Relaxed point defects in La3InO6 (Cmc21)

Each is one defect in a periodic cell, named by the atoms that it adds and removes. Nearby atoms may have rearranged, and its site needn't be the most stable one. Unless it was free, the lattice is the bulk crystal's, which may come from another functional.

One interstitial C atom (CIn6La18O36, charge +2), loosely relaxed in r2SCAN:
61
Lattice="-4.733 5.9511 -5.8425 -4.733 -5.9511 -5.8425 -9.466 0 5.8425" pbc="T T T"
O -10.982 0.088 -10.124
La -9.457 -1.232 -8.781
O -14.173 -0.425 -7.42
O -6.23 -3.047 -7.268
O -7.992 2.875 -7.3
O -11.031 -0.178 -7.209
O -8.043 -0.178 -7.144
La -9.597 1.285 -5.97
La -6.527 -1.293 -5.669
La -12.367 -1.284 -5.587
In -9.412 -3.567 -5.376
In -14.242 2.079 -5.438
C -6.625 1.984 -4.917
O -4.792 -2.677 -4.561
O -7.435 1.024 -4.559
O -9.523 3.406 -4.553
O -14.269 -2.634 -4.491
O -14.138 0.266 -4.436
O -12.705 3.046 -4.407
O -11.023 -2.828 -4.294
O -7.982 -2.525 -4.278
O -10.817 0.127 -4.269
O -4.505 0.172 -4.313
O -17.41 0.108 -4.227
O -6.644 3.038 -4.186
La -9.62 -1.35 -2.781
La -2.795 1.337 -2.758
La -11.323 -4.755 -2.69
La -7.629 -4.72 -2.702
La -12.27 1.284 -2.74
In -4.77 -2.178 -2.595
La -16.086 1.291 -2.642
In -14.138 -2.145 -2.515
In -9.378 3.671 -2.531
La -6.447 1.196 -2.261
O -14.08 2.539 -1.743
O -9.493 -3.435 -1.585
O -4.678 2.617 -1.561
O -6.25 -3.176 -1.468
O -4.819 -0.421 -1.457
O -12.662 -3.146 -1.444
O -14.205 -0.326 -1.418
O -8 -0.225 -1.405
O -1.535 -0.109 -1.363
O -10.916 2.767 -1.432
O -11.018 -0.188 -1.301
O -7.908 2.765 -1.319
La -14.178 -4.756 -0.014
La -9.487 1.207 0.027
La -3.027 -1.094 0.151
In -14.031 1.789 0.157
La -11.367 4.597 0.23
La -12.305 -1.36 0.304
La -6.67 -1.395 0.266
O -4.611 0.511 1.353
O -12.906 3.074 1.376
O -10.977 -2.901 1.522
O -10.927 0.132 1.592
O -7.946 0.09 1.568
La -9.467 -1.275 2.931
O -7.963 -0.198 4.506

One interstitial C atom (CIn6La18O36, charge +4), loosely relaxed in r2SCAN:
61
Lattice="-4.733 5.9511 -5.8425 -4.733 -5.9511 -5.8425 -9.466 0 5.8425" pbc="T T T"
O -11.007 -0.003 -10.08
La -9.411 -1.182 -8.715
O -14.319 -0.443 -7.409
O -6.258 -3.202 -7.253
O -11.032 -0.17 -7.178
O -8.064 2.861 -7.249
O -8.057 -0.144 -7.098
La -9.602 1.299 -5.885
La -4.755 -4.802 -5.815
La -6.578 -1.398 -5.779
La -12.278 -1.382 -5.592
La -7.749 4.731 -5.639
La -15.854 -1.011 -5.441
In -14.126 2.203 -5.434
In -9.411 -3.671 -5.343
O -5.014 0.912 -5.019
C -6.095 1.613 -4.85
O -6.051 2.893 -4.804
O -4.769 -2.464 -4.568
O -7.195 0.967 -4.594
O -14.18 -2.617 -4.55
O -14.011 0.333 -4.53
O -9.504 3.335 -4.433
O -11.005 -2.894 -4.264
O -7.945 -2.65 -4.287
O -12.605 3.063 -4.32
O -10.783 0.059 -4.237
O -17.408 0.263 -4.167
La -9.553 -1.4 -2.784
La -12.379 1.068 -2.791
La -11.364 -4.804 -2.65
La -7.669 -4.786 -2.67
In -14.168 -2.339 -2.552
In -4.857 -2.232 -2.552
La -2.906 1.286 -2.619
La -16.114 1.36 -2.552
In -9.734 3.636 -2.429
La -6.633 1.292 -2.185
O -14.179 2.538 -1.797
O -4.792 -0.321 -1.694
O -9.523 -3.463 -1.595
O -14.199 -0.506 -1.588
O -4.815 2.657 -1.516
O -12.715 -3.301 -1.409
O -6.315 -3.17 -1.395
O -11.009 -0.248 -1.338
O -8.017 -0.222 -1.313
O -1.575 -0.161 -1.32
O -8.164 2.752 -1.35
O -11.275 2.745 -1.172
O -12.753 5.626 -1.221
In -13.26 2.664 -0.071
La -9.612 1.193 0.093
La -12.291 -1.469 0.185
La -6.644 -1.349 0.332
O -4.69 0.377 1.302
O -10.927 -2.874 1.501
O -11.186 0.144 1.586
O -8.054 0.094 1.611
O -12.56 3.269 1.669
La -9.54 -1.259 2.927

One interstitial C atom (CIn6La18O36), loosely relaxed in r2SCAN:
61
Lattice="-4.733 5.9511 -5.8425 -4.733 -5.9511 -5.8425 -9.466 0 5.8425" pbc="T T T"
O -10.977 0.196 -10.05
La -9.474 -1.232 -8.835
O -6.301 -3.036 -7.433
O -8.015 -0.039 -7.301
O -10.954 -0.213 -7.185
O -7.913 2.868 -7.091
O -14.039 -0.334 -7.011
La -6.581 -1.011 -5.917
La -9.527 1.214 -5.758
In -9.135 -3.913 -5.567
La -12.195 -1.456 -5.642
La -16.005 -1.216 -5.597
In -14.259 2.165 -5.485
In -4.752 2.256 -5.49
La -7.667 4.731 -5.45
O -4.819 -2.628 -4.907
O -14.123 -2.557 -4.581
O -4.8 0.374 -4.536
O -9.485 3.217 -4.503
O -10.706 -2.909 -4.394
O -17.47 0.233 -4.365
O -6.257 3.162 -4.381
O -7.995 0.013 -4.313
O -14.358 0.498 -4.271
O -12.834 3.165 -4.31
O -11.034 0.098 -4.23
O -6.845 -2.692 -4.029
C -5.572 -2.632 -3.89
La -9.511 -1.211 -2.874
La -16.153 1.431 -2.792
La -11.336 -4.642 -2.742
La -12.392 1.342 -2.715
La -6.665 1.308 -2.691
La -2.943 1.337 -2.681
In -14.165 -2.167 -2.593
In -9.53 3.985 -2.568
La -7.65 -4.798 -2.501
In -4.822 -2.166 -2.013
O -4.889 2.625 -1.798
O -14.263 2.601 -1.656
O -9.492 -3.338 -1.628
O -12.702 -3.115 -1.459
O -14.172 -0.357 -1.54
O -8.057 2.83 -1.522
O -11.011 2.93 -1.477
O -1.578 -0.177 -1.354
O -10.985 -0.113 -1.365
O -8.003 -0.157 -1.324
O -4.845 -0.273 -1.239
O -6.395 -3.23 -1.081
La -14.229 -4.841 -0.167
La -9.506 1.293 -0.061
La -12.336 -1.171 0.177
La -6.686 -1.27 0.397
O -11.056 -2.737 1.412
O -12.674 3.149 1.43
O -11.045 0.226 1.551
O -8.064 0.243 1.579
O -4.908 -0.111 1.942
La -9.543 -1.198 2.87
O -7.963 -0.183 4.444

One interstitial C atom (CIn6La18O36, charge -2), loosely relaxed in r2SCAN:
61
Lattice="-4.733 5.9511 -5.8425 -4.733 -5.9511 -5.8425 -9.466 0 5.8425" pbc="T T T"
O -10.994 0.004 -10.083
La -9.466 -1.293 -8.798
O -6.376 -3.041 -7.529
O -8.022 -0.088 -7.291
O -10.961 -0.191 -7.193
O -14.139 -0.354 -6.951
O -7.905 2.794 -7
La -6.586 -1.039 -5.815
La -9.515 1.246 -5.803
In -9.144 -3.988 -5.57
La -12.225 -1.437 -5.646
La -16.02 -1.27 -5.574
In -14.23 2.074 -5.512
In -4.811 2.24 -5.502
La -7.718 4.652 -5.432
O -4.904 -2.653 -5.148
O -14.125 -2.588 -4.57
O -4.836 0.384 -4.536
O -10.737 -2.945 -4.414
O -9.515 3.156 -4.437
O -8.037 0.052 -4.274
O -17.454 0.165 -4.336
O -12.815 3.099 -4.334
O -6.292 3.089 -4.334
O -11.057 0.073 -4.225
O -14.338 0.445 -4.24
C -5.535 -3.008 -3.99
O -6.844 -2.616 -3.992
La -9.528 -1.237 -2.886
La -16.183 1.398 -2.763
La -11.297 -4.7 -2.727
La -12.405 1.287 -2.692
La -6.68 1.276 -2.655
La -2.957 1.269 -2.672
La -7.43 -4.631 -2.621
In -14.177 -2.197 -2.565
In -9.545 3.989 -2.538
In -4.593 -2.032 -2.292
O -4.899 2.605 -1.782
O -9.414 -3.379 -1.651
O -14.273 2.591 -1.67
O -12.669 -3.146 -1.504
O -14.178 -0.374 -1.525
O -8.064 2.831 -1.495
O -11.018 2.881 -1.457
O -1.575 -0.219 -1.352
O -11.015 -0.171 -1.34
O -8.054 -0.178 -1.32
O -6.233 -3.136 -1.157
O -4.9 -0.204 -1.103
La -14.252 -4.891 -0.077
La -9.526 1.251 -0.044
La -12.401 -1.254 0.248
La -6.644 -1.322 0.333
O -11.029 -2.822 1.377
O -12.714 3.095 1.411
O -11.033 0.186 1.565
O -8.052 0.205 1.581
O -4.912 -0.175 1.97
La -9.526 -1.225 2.864
O -7.967 -0.23 4.457

One interstitial C atom (CIn6La18O36, charge -1, atomic moments summing to 0.6 μB), loosely relaxed in r2SCAN:
61
Lattice="-4.733 5.9511 -5.8425 -4.733 -5.9511 -5.8425 -9.466 0 5.8425" pbc="T T T"
O -10.993 0.09 -10.072
La -9.465 -1.242 -8.812
O -6.326 -3.025 -7.463
O -7.997 -0.052 -7.271
O -10.945 -0.193 -7.184
O -7.976 2.881 -7.121
O -14.062 -0.31 -6.984
La -6.555 -1.028 -5.816
La -9.52 1.248 -5.784
In -9.13 -3.965 -5.567
La -12.203 -1.431 -5.639
La -16.011 -1.209 -5.59
In -14.243 2.147 -5.489
In -4.755 2.255 -5.486
La -7.701 4.7 -5.472
O -4.806 -2.604 -5.033
O -14.124 -2.544 -4.569
O -4.779 0.394 -4.511
O -9.495 3.208 -4.471
O -10.707 -2.899 -4.396
O -6.277 3.127 -4.385
O -8.008 0.055 -4.284
O -17.46 0.218 -4.339
O -14.348 0.493 -4.253
O -12.824 3.16 -4.309
O -11.034 0.107 -4.231
O -6.868 -2.779 -4.11
C -5.531 -2.85 -3.949
La -9.505 -1.207 -2.875
La -16.166 1.432 -2.765
La -11.329 -4.637 -2.729
La -12.39 1.339 -2.709
La -6.67 1.319 -2.677
La -2.944 1.334 -2.673
La -7.567 -4.727 -2.563
In -14.18 -2.144 -2.573
In -9.526 4.004 -2.548
In -4.851 -2.112 -2.152
O -4.893 2.632 -1.806
O -14.265 2.615 -1.65
O -9.47 -3.333 -1.629
O -12.679 -3.088 -1.494
O -14.166 -0.332 -1.523
O -11.014 2.94 -1.469
O -8.051 2.854 -1.507
O -1.577 -0.18 -1.358
O -10.986 -0.108 -1.364
O -8.019 -0.139 -1.31
O -4.875 -0.26 -1.211
O -6.383 -3.188 -1.082
La -14.248 -4.831 -0.103
La -9.514 1.306 -0.056
La -12.345 -1.19 0.197
La -6.668 -1.271 0.384
O -11.037 -2.751 1.411
O -12.678 3.152 1.424
O -11.027 0.23 1.558
O -8.065 0.247 1.582
O -4.92 -0.12 1.964
La -9.537 -1.194 2.877
O -7.971 -0.173 4.46

One interstitial C atom (CIn6La18O36, charge +1, atomic moments summing to 0.7 μB), loosely relaxed in r2SCAN:
61
Lattice="-4.733 5.9511 -5.8425 -4.733 -5.9511 -5.8425 -9.466 0 5.8425" pbc="T T T"
O -10.974 0.09 -10.125
La -9.475 -1.226 -8.79
O -6.075 -2.928 -7.361
O -14.198 -0.452 -7.399
O -7.993 2.926 -7.34
O -11.044 -0.189 -7.2
O -8.056 -0.158 -7.158
La -9.612 1.296 -5.986
La -6.536 -1.323 -5.713
La -12.413 -1.301 -5.556
In -14.303 2.075 -5.458
In -9.417 -3.593 -5.385
C -6.642 1.987 -4.897
O -14.369 -2.734 -4.569
O -4.806 -2.677 -4.567
O -7.465 1.033 -4.558
O -9.522 3.419 -4.569
O -14.237 0.274 -4.441
O -12.738 2.995 -4.425
O -11.035 -2.863 -4.316
O -7.994 -2.526 -4.295
O -10.826 0.14 -4.284
O -17.425 0.097 -4.232
O -6.658 3.042 -4.174
O -4.555 0.151 -4.055
La -9.649 -1.353 -2.801
La -2.672 1.46 -2.807
La -11.31 -4.792 -2.687
La -7.617 -4.713 -2.702
La -12.322 1.242 -2.727
La -16.105 1.315 -2.651
In -4.767 -2.071 -2.622
In -13.879 -2.037 -2.581
In -9.365 3.65 -2.541
La -6.391 1.161 -2.273
O -14.119 2.573 -1.748
O -9.469 -3.436 -1.604
O -4.601 2.607 -1.567
O -6.22 -3.175 -1.513
O -10.921 2.736 -1.484
O -7.991 -0.249 -1.444
O -1.541 -0.053 -1.372
O -12.579 -3.228 -1.333
O -4.902 -0.447 -1.299
O -11.008 -0.207 -1.292
O -7.88 2.761 -1.335
O -14.173 -0.152 -1.148
La -14.139 -4.738 -0.03
La -9.473 1.198 -0.006
La -3.026 -1.08 0.143
In -14.074 1.691 0.149
La -6.706 -1.441 0.245
La -11.379 4.553 0.223
La -12.316 -1.352 0.325
O -12.966 3.044 1.321
O -4.573 0.523 1.406
O -10.996 -2.884 1.54
O -10.925 0.13 1.571
O -7.941 0.068 1.56
La -9.476 -1.287 2.933
O -7.968 -0.226 4.489

One interstitial C atom (CIn6La18O36, charge +3, atomic moments summing to 0.6 μB), loosely relaxed in r2SCAN:
61
Lattice="-4.733 5.9511 -5.8425 -4.733 -5.9511 -5.8425 -9.466 0 5.8425" pbc="T T T"
O -11.068 0.033 -10.051
O -7.697 -2.133 -9.408
C -7.792 -0.919 -9.006
La -10.333 -1.609 -8.485
O -7.902 -0.604 -7.752
O -14.255 -0.33 -7.34
O -7.997 2.647 -7.284
O -6.183 -3.245 -7.166
O -11.088 -0.016 -7.042
La -4.811 -4.755 -5.828
La -15.907 -1.258 -5.81
La -9.579 1.328 -5.796
La -7.577 4.58 -5.702
La -6.542 -1.392 -5.583
La -12.401 -1.178 -5.454
In -4.501 2.058 -5.482
In -14.122 2.264 -5.467
In -9.536 -3.794 -5.421
O -9.447 3.378 -4.592
O -4.76 -2.689 -4.528
O -14.256 -2.584 -4.534
O -7.989 0.104 -4.457
O -14.203 0.427 -4.484
O -6.124 2.968 -4.51
O -7.983 -2.847 -4.375
O -4.77 0.22 -4.403
O -11.006 -2.758 -4.349
O -12.629 3.181 -4.332
O -10.984 0.222 -4.198
O -17.332 0.027 -4.055
La -9.494 -1.214 -2.938
La -6.554 1.08 -2.819
La -11.362 -4.589 -2.654
La -7.67 -4.58 -2.688
La -2.853 1.21 -2.579
La -12.254 1.372 -2.632
La -15.823 1.491 -2.638
In -9.329 3.881 -2.629
In -4.738 -2.26 -2.545
In -14.241 -2.215 -2.516
O -7.562 3.181 -1.758
O -9.495 -3.298 -1.618
O -4.754 2.385 -1.593
O -14.149 2.697 -1.631
O -4.618 -0.464 -1.515
O -14.322 -0.356 -1.543
O -10.748 2.851 -1.469
O -12.727 -3.095 -1.39
O -6.294 -3.072 -1.424
O -7.952 -0.08 -1.386
O -1.491 -0.191 -1.337
O -10.973 -0.139 -1.311
La -9.474 1.208 0.025
La -12.337 -1.273 0.247
La -6.567 -1.203 0.252
O -10.935 -2.795 1.509
O -4.825 0.359 1.452
O -10.961 0.203 1.599
O -7.955 0.219 1.594
La -9.407 -1.163 2.884
O -7.956 -0.112 4.594

One interstitial Na atom (In6La18NaO36, charge -1), loosely relaxed in r2SCAN:
61
Lattice="-4.733 5.9511 -5.8425 -4.733 -5.9511 -5.8425 -9.466 0 5.8425" pbc="T T T"
O -10.923 0.257 -10.114
Na -9.414 1.57 -8.86
La -9.467 -1.332 -8.801
O -8.004 2.94 -7.425
O -6.225 -3.11 -7.324
O -14.177 -0.381 -7.275
O -10.95 -0.062 -7.202
O -7.976 -0.111 -7.191
La -9.43 1.243 -5.806
La -16.124 -1.328 -5.597
La -12.316 -1.29 -5.634
La -6.58 -1.295 -5.592
La -7.582 4.705 -5.561
In -9.462 -3.931 -5.509
In -5.005 2.007 -5.519
In -14.221 2.12 -5.474
O -4.739 -2.725 -4.555
O -14.221 -2.611 -4.584
O -12.628 3.046 -4.497
O -9.472 3.355 -4.537
O -10.978 -2.904 -4.433
O -8.002 -2.85 -4.431
O -14.204 0.335 -4.403
O -10.942 0.121 -4.288
O -7.973 0.14 -4.254
O -17.426 0.194 -4.254
O -6.371 3.283 -4.124
O -4.654 -0.088 -3.899
La -9.472 -1.271 -2.97
La -11.314 -4.705 -2.72
La -7.655 -4.643 -2.681
La -12.311 1.298 -2.691
La -6.622 1.318 -2.67
La -2.868 1.314 -2.725
In -14.169 -2.192 -2.594
In -4.671 -1.744 -2.59
La -15.912 1.277 -2.609
In -9.446 3.812 -2.548
O -14.093 2.68 -1.912
O -6.143 -2.994 -1.651
O -9.473 -3.372 -1.625
O -4.734 2.627 -1.62
O -12.675 -3.157 -1.496
O -14.162 -0.426 -1.538
O -10.937 2.819 -1.465
O -10.963 -0.194 -1.362
O -7.975 -0.173 -1.38
O -1.515 -0.163 -1.382
O -7.974 2.83 -1.418
O -4.746 -0.147 -1.102
La -14.183 -4.72 -0.15
La -9.47 1.216 -0.056
La -12.352 -1.31 0.237
La -6.603 -1.316 0.19
O -10.969 -2.822 1.414
O -12.827 3.086 1.443
O -7.942 0.14 1.531
O -10.991 0.182 1.529
O -4.678 0.356 1.626
La -9.475 -1.252 2.839
O -7.935 -0.191 4.458

One interstitial Na atom (In6La18NaO36, atomic moments summing to 0.7 μB), loosely relaxed in r2SCAN:
61
Lattice="-4.733 5.9511 -5.8425 -4.733 -5.9511 -5.8425 -9.466 0 5.8425" pbc="T T T"
O -10.953 0.081 -10.11
La -9.467 -1.242 -8.705
O -6.201 -3.066 -7.27
O -14.215 -0.345 -7.297
O -8.006 2.874 -7.317
O -10.963 -0.137 -7.169
O -7.976 -0.135 -7.173
La -9.474 1.266 -5.854
La -12.329 -1.274 -5.557
La -6.635 -1.298 -5.577
La -7.69 4.679 -5.587
La -15.96 -1.276 -5.536
In -4.73 1.749 -5.514
In -14.19 2.177 -5.48
In -9.483 -3.804 -5.444
O -14.186 -2.656 -4.607
O -4.748 -2.625 -4.517
O -6.182 3.008 -4.537
O -9.479 3.373 -4.514
O -7.962 -2.85 -4.361
O -14.217 0.4 -4.406
O -12.697 3.139 -4.376
O -10.963 -2.82 -4.345
O -17.456 0.104 -4.254
O -10.971 0.196 -4.251
O -7.973 0.166 -4.262
O -4.718 0.178 -4.091
La -9.48 -1.213 -2.931
La -11.349 -4.662 -2.65
La -7.585 -4.658 -2.685
La -16.094 1.335 -2.666
La -12.35 1.31 -2.658
La -6.606 1.313 -2.69
La -2.818 1.324 -2.668
In -4.755 -2.041 -2.557
In -14.152 -2.001 -2.532
In -9.476 3.816 -2.522
O -9.465 -3.349 -1.629
O -4.711 2.598 -1.592
O -14.219 2.702 -1.589
O -6.252 -3.071 -1.474
O -7.924 2.886 -1.473
O -12.704 -3.108 -1.386
O -7.958 -0.129 -1.353
O -10.964 2.835 -1.446
O -4.735 -0.347 -1.326
O -10.988 -0.154 -1.335
O -1.477 -0.167 -1.314
O -14.206 -0.042 -1.105
Na -14.198 4.388 -0.057
La -14.192 -4.614 -0.011
La -9.473 1.262 -0.036
La -6.606 -1.26 0.226
La -12.322 -1.288 0.267
O -12.767 3.021 1.331
O -10.958 -2.821 1.479
O -4.728 0.375 1.491
O -10.969 0.175 1.579
O -7.945 0.183 1.575
La -9.452 -1.214 2.807
O -7.981 -0.194 4.541

One interstitial Na atom (In16La48NaO96, charge +1), relaxed in r2SCAN:
161
Lattice="9.466 0 11.685 -9.466 0 11.685 9.466 -11.9023 0" pbc="T T T"
O 6.245 -8.765 1.501
O 1.507 -2.807 1.509
La 4.734 -7.181 2.918
La 0.001 -1.227 2.925
La 6.587 -10.632 3.177
La 1.858 -4.673 3.173
O 4.732 -9.306 4.241
O -0.009 -3.363 4.237
O 7.941 -9.088 4.428
O 3.225 -3.119 4.418
O 3.223 -6.11 4.512
O 6.244 -6.11 4.512
O -1.505 -0.161 4.524
O 1.52 -0.158 4.525
La 9.469 -10.68 5.846
La 4.734 -4.729 5.84
La 1.886 -7.233 6.093
La 7.581 -7.233 6.093
La 2.848 -1.326 6.113
La -2.875 -1.245 6.103
In 4.734 -9.696 6.242
In -0.03 -3.75 6.237
O 4.733 -11.53 7.226
O 12.745 -8.829 7.201
O 9.452 -8.554 7.168
O -0.017 -5.589 7.213
O 9.483 -5.59 7.213
O 4.734 -2.645 7.163
O 14.201 -11.712 7.346
O -1.542 -2.828 7.347
O 10.975 -11.758 7.447
O 7.959 -11.744 7.448
O 3.226 -8.769 7.354
O 6.241 -8.77 7.354
O 3.223 -5.796 7.436
O 6.243 -5.797 7.436
O 1.481 -2.833 7.351
O 7.987 -2.831 7.351
La 4.733 -7.181 8.767
La -0.01 -1.237 8.779
La 2.876 -10.629 9.025
La 6.59 -10.63 9.025
La 12.326 -10.638 9.023
La -1.87 -4.687 9.014
La 1.854 -4.681 9.014
La 7.612 -4.681 9.014
In 0.008 -8.163 9.168
In 9.456 -8.163 9.168
In -4.734 -2.197 9.184
In 4.733 -2.179 9.151
O 4.733 -9.313 10.082
O 14.199 -9.326 10.079
O -0.006 -6.323 10.137
O 9.471 -6.323 10.137
O -0.015 -3.373 10.078
O 9.482 -3.373 10.078
O -4.733 -0.362 10.162
O 4.734 -0.375 10.191
O 1.513 -9.088 10.279
O 7.953 -9.089 10.279
O 10.99 -9.078 10.254
O -3.222 -3.139 10.277
O 3.219 -3.126 10.255
O 6.246 -3.126 10.255
O -3.236 -6.113 10.361
O 3.222 -6.107 10.356
O 6.244 -6.106 10.356
O 12.701 -6.113 10.361
O -7.956 -0.16 10.37
O -1.509 -0.161 10.37
O 1.505 -0.156 10.363
O 7.962 -0.158 10.362
La -0.001 -10.67 11.692
La 9.466 -10.671 11.693
La -4.734 -4.706 11.704
La 4.732 -4.694 11.65
La -1.857 -7.217 11.941
La 1.843 -7.209 11.926
La 7.623 -7.208 11.927
La 11.323 -7.216 11.943
La 2.879 -1.267 11.941
La 6.589 -1.269 11.941
La -6.592 -1.264 11.955
La -2.873 -1.266 11.954
In 4.734 -9.709 12.079
In 14.199 -9.704 12.086
In 0.005 -3.739 12.084
In 9.464 -3.738 12.085
O -0.005 -8.537 12.991
O 9.471 -8.537 12.992
O -4.732 -2.569 13.031
O 4.734 -2.59 13
O 4.732 -11.522 13.1
O 14.198 -11.529 13.084
O 0.001 -5.577 13.065
O 9.465 -5.576 13.065
O 12.688 -8.763 13.186
O 3.227 -8.749 13.177
O 6.239 -8.75 13.178
O -1.505 -2.807 13.193
O 1.517 -2.819 13.2
O 7.952 -2.819 13.2
O 1.51 -11.725 13.292
O 7.955 -11.726 13.293
O 10.972 -11.741 13.286
O 17.426 -11.74 13.286
O -3.222 -5.786 13.28
O 3.222 -5.77 13.265
O 6.245 -5.77 13.265
O 12.689 -5.785 13.281
La 4.733 -7.158 14.487
La 0 -1.228 14.611
La 2.857 -10.599 14.867
La 6.606 -10.602 14.867
La 12.343 -10.629 14.862
La -1.856 -4.674 14.857
La 1.863 -4.686 14.864
La 7.605 -4.686 14.865
In -0.027 -8.157 14.992
In 9.489 -8.157 14.993
In -4.731 -2.152 15.028
In 4.734 -2.194 14.997
O 0.009 -3.364 15.921
O 4.731 -9.258 15.985
O 0.002 -6.325 15.986
O 9.461 -6.324 15.986
O 4.734 -0.371 15.994
O 1.481 -9.079 16.104
O 7.982 -9.08 16.106
O 10.989 -9.086 16.112
O -3.223 -3.121 16.104
O 3.232 -3.136 16.119
O 6.235 -3.137 16.119
O -4.727 -0.312 16.065
O 3.253 -6.144 16.223
O 6.212 -6.146 16.223
O -1.517 -0.159 16.21
O 1.506 -0.16 16.208
La 9.462 -10.679 17.53
Na 4.731 -7.452 17.476
La 4.733 -4.609 17.538
La 1.758 -7.217 17.786
La 7.707 -7.217 17.787
La -2.847 -1.325 17.797
La 2.877 -1.244 17.787
In 4.732 -10.03 17.897
In 0.031 -3.75 17.922
O 6.182 -8.825 18.887
O 9.481 -8.554 18.852
O 4.734 -2.575 18.863
O 1.544 -2.83 19.031
O 7.959 -11.755 19.131
O 10.974 -11.744 19.133
O 3.252 -5.856 19.103
O 6.216 -5.854 19.105
La 4.733 -7.208 20.512
La 0.012 -1.236 20.462
La 6.605 -10.64 20.708
La 1.871 -4.688 20.698
O 7.942 -9.08 21.939
O 3.221 -3.139 21.962

One interstitial Fe atom (FeIn6La18O36, charge +2, atomic moments summing to 3.9 μB), loosely relaxed in r2SCAN:
61
Lattice="-4.733 5.9511 -5.8425 -4.733 -5.9511 -5.8425 -9.466 0 5.8425" pbc="T T T"
O -10.978 0.073 -10.089
La -9.442 -1.235 -8.742
O -14.141 -0.438 -7.416
O -6.033 -3.157 -7.297
O -8.087 2.734 -7.209
O -7.949 -0.171 -7.13
O -10.923 -0.093 -7.116
La -4.792 -4.754 -5.769
La -6.45 -1.267 -5.753
La -12.399 -1.262 -5.655
La -9.395 1.098 -5.708
La -16.064 -1.242 -5.571
La -7.62 4.62 -5.612
In -9.417 -3.747 -5.424
In -14.24 2.219 -5.444
In -4.703 2.211 -5.432
O -14.208 -2.575 -4.576
O -4.661 -2.612 -4.561
O -14.275 0.38 -4.481
O -4.67 0.367 -4.46
O -9.494 3.278 -4.538
O -11.013 -2.863 -4.443
O -12.709 3.153 -4.361
O -7.844 -2.894 -4.308
O -6.272 3.048 -4.32
O -11.1 0.135 -4.2
O -17.46 0.165 -4.215
O -7.846 -0.114 -4.129
Fe -7.426 -1.607 -2.872
La -11.307 -4.751 -2.706
La -7.66 -4.829 -2.678
La -10.175 -1.411 -2.692
La -16.101 1.31 -2.677
La -6.519 1.332 -2.654
La -12.446 1.4 -2.658
In -14.072 -2.128 -2.592
In -4.646 -2.142 -2.57
La -2.816 1.317 -2.649
In -9.487 3.678 -2.539
O -6.458 -2.868 -1.72
O -12.275 -2.719 -1.713
O -9.459 -3.481 -1.616
O -14.268 -0.313 -1.566
O -4.677 2.614 -1.575
O -14.279 2.657 -1.573
O -4.676 -0.342 -1.514
O -8.012 -0.393 -1.421
O -7.965 2.742 -1.44
O -11.038 2.889 -1.416
O -1.528 -0.178 -1.302
O -11.108 0.039 -1.223
La -9.464 1.261 0.013
La -6.576 -1.288 0.298
La -12.358 -1.194 0.342
O -4.729 0.361 1.4
O -10.978 -2.765 1.527
O -7.948 0.154 1.546
O -12.695 3.171 1.531
O -10.933 0.2 1.632
La -9.476 -1.195 2.941
O -7.973 -0.043 4.53

One interstitial Fe atom (FeIn6La18O36, charge +4, atomic moments summing to 3.8 μB), loosely relaxed in r2SCAN:
61
Lattice="-4.733 5.9511 -5.8425 -4.733 -5.9511 -5.8425 -9.466 0 5.8425" pbc="T T T"
La -9.429 -1.209 -8.739
La -12.821 0.822 -8.221
O -14.33 -0.587 -7.315
O -8.08 3.054 -7.318
O -6.189 -3.053 -7.219
O -11.042 -0.156 -7.166
O -7.998 -0.049 -7.193
La -6.552 -1.089 -5.761
La -9.509 1.198 -5.774
La -16.021 -1.319 -5.566
La -7.593 4.645 -5.583
In -9.408 -4.014 -5.547
La -12.23 -1.49 -5.531
In -4.692 2.147 -5.398
In -14.255 2.156 -5.379
O -9.483 3.315 -4.567
O -14.133 -2.652 -4.492
O -7.839 -2.998 -4.353
O -10.776 -2.929 -4.393
O -4.764 -2.707 -4.432
O -14.291 0.338 -4.373
O -12.668 3.061 -4.378
O -17.47 0.135 -4.286
O -7.955 0.146 -4.303
O -4.72 0.207 -4.285
O -6.188 3.197 -4.338
O -6.252 -5.25 -4.192
O -10.945 0.063 -4.238
Fe -6.261 -3.521 -3.744
La -9.42 -1.282 -2.892
La -11.417 -4.662 -2.753
La -12.393 1.199 -2.679
La -6.628 1.336 -2.652
La -16.165 1.397 -2.73
In -4.492 -1.604 -2.617
La -2.759 1.401 -2.641
In -14.179 -2.118 -2.536
In -9.609 3.559 -2.545
O -6.304 -2.802 -2.123
O -14.279 2.524 -1.558
O -4.686 2.722 -1.576
O -9.475 -3.448 -1.546
O -12.677 -3.131 -1.467
O -14.175 -0.355 -1.434
O -11.066 2.697 -1.372
O -8.002 2.79 -1.445
O -10.944 -0.243 -1.346
O -7.942 -0.162 -1.342
O -1.469 -0.162 -1.269
O -4.721 -0.069 -1.276
La -14.019 -4.758 -0.191
La -9.497 1.187 -0.001
La -12.275 -1.261 0.197
La -6.648 -1.282 0.255
O -11.026 -2.801 1.503
O -4.694 0.255 1.511
O -12.685 3.102 1.541
O -10.982 0.136 1.619
O -7.956 0.091 1.558
La -9.475 -1.301 2.929
O -7.913 -0.218 4.449
